Relaxed crystal structures

Ra3Lu4O9 (R-3m), relaxed in r2SCAN:
{"group": "R-3m", "cell": {"a": 6.061, "c": 25.042}, "sites": [["Ra", "3a", 0, 0, 0], ["Ra", "6c", 0, 0, 0.4202], ["Lu", "6c", 0, 0, 0.1575], ["Lu", "6c", 0, 0, 0.2818], ["O", "9e", 0.5, 0, 0], ["O", "18h", 0.1609, 0.8391, 0.7771]]}

Lu4Mg3O9 (R32), relaxed in r2SCAN:
{"group": "R32", "cell": {"a": 5.458, "c": 24.249}, "sites": [["Mg", "3a", 0, 0, 0], ["Mg", "6c", 0, 0, 0.4163], ["Lu", "6c", 0, 0, 0.1526], ["Lu", "6c", 0, 0, 0.2832], ["O", "9d", 0.6499, 0, 0], ["O", "18f", 0.023, 0.3567, 0.4438]]}

Ca3Lu4O9 (R32), relaxed in r2SCAN:
{"group": "R32", "cell": {"a": 5.71, "c": 24.474}, "sites": [["Ca", "3a", 0, 0, 0], ["Ca", "6c", 0, 0, 0.4097], ["Lu", "6c", 0, 0, 0.1543], ["Lu", "6c", 0, 0, 0.2811], ["O", "9d", 0.6077, 0, 0], ["O", "18f", 0.0155, 0.3895, 0.4434]]}

Y4Mg3O9 (R32), relaxed in r2SCAN:
{"group": "R32", "cell": {"a": 5.552, "c": 24.837}, "sites": [["Mg", "3a", 0, 0, 0], ["Mg", "6c", 0, 0, 0.4202], ["Y", "6c", 0, 0, 0.1521], ["Y", "6c", 0, 0, 0.2841], ["O", "9d", 0.6571, 0, 0], ["O", "18f", 0.0275, 0.3538, 0.4444]]}
